Relaxed point defects in BiW2O6 (C2/c)

Each is one defect in a periodic cell, named by the atoms that it adds and removes. Nearby atoms may have rearranged, and its site needn't be the most stable one. Unless it was free, the lattice is the bulk crystal's, which may come from another functional.

One O vacancy (Bi8O47W16), relaxed in r2SCAN:
71
Lattice="8.0816 -2.4849 -5.6632 8.3339 -2.4849 5.5482 -8.2078 -7.4548 0.0575" pbc="T T T"
W 2.887 -6.283 -5.007
O 5.795 -4.856 -5.044
O 4.605 -7.315 -4.693
Bi -0.03 -8.854 -4.21
O 3.543 -9.82 -3.808
O 3.52 -4.837 -3.8
W 5.219 -8.765 -3.456
O 2.299 -7.329 -3.456
W 5.225 -3.793 -3.482
O 7.016 -2.907 -3.317
O 1.187 -9.484 -2.39
O 9.366 -7.034 -2.364
O 1.151 -4.479 -2.366
O 5.914 -10.051 -2.237
W 2.999 -8.609 -2.226
O -2.323 -7.545 -2.18
O 5.862 -5.072 -2.237
W 2.955 -3.616 -2.216
O 4.688 -7.554 -1.893
O 4.659 -2.582 -1.888
Bi 8.244 -3.537 -1.496
Bi 8.216 -8.553 -1.417
Bi 0.031 -6.012 -1.426
O 3.595 -10.05 -1.002
O 3.563 -5.068 -0.996
O -4.605 -7.554 -0.933
W 5.298 -11.093 -0.669
O 2.384 -7.551 -0.661
W 5.254 -6.107 -0.655
O 10.558 -5.08 -0.702
O 2.385 -2.558 -0.663
W -2.9 -8.596 -0.614
O 7.084 -11.982 -0.502
O -1.117 -9.488 -0.465
O 7.066 -6.992 -0.527
O -1.181 -4.556 -0.486
O 9.399 -7.924 0.402
O 9.44 -2.917 0.357
O 1.242 -0.415 0.43
O 1.146 -5.467 0.48
W 11.243 -3.794 0.518
O 5.938 -9.808 0.563
O -2.254 -7.336 0.63
W 2.961 -6.285 0.605
O 5.935 -4.852 0.565
W 3.036 -1.312 0.588
O 4.688 -7.317 0.911
O 12.926 -4.855 0.855
O 4.729 -2.368 0.914
Bi 8.271 -6.372 1.322
Bi 0.082 -8.896 1.41
Bi -0.297 -4.208 1.603
O 3.644 -9.82 1.801
O 3.642 -4.845 1.8
W 5.329 -8.759 2.133
O 10.649 -4.844 2.092
W 5.344 -3.801 2.136
O 2.388 -7.345 2.156
O 2.467 -2.357 2.169
O 7.122 -7.864 2.283
O 7.145 -2.954 2.295
O 1.291 -9.52 3.242
W 3.084 -8.618 3.391
O 5.979 -5.074 3.357
W 3.046 -3.631 3.389
O 4.756 -7.55 3.707
O 4.772 -2.599 3.716
Bi 8.364 -3.567 4.185
O 3.703 -5.07 4.606
W 5.386 -6.126 4.927
O 2.483 -7.548 4.958
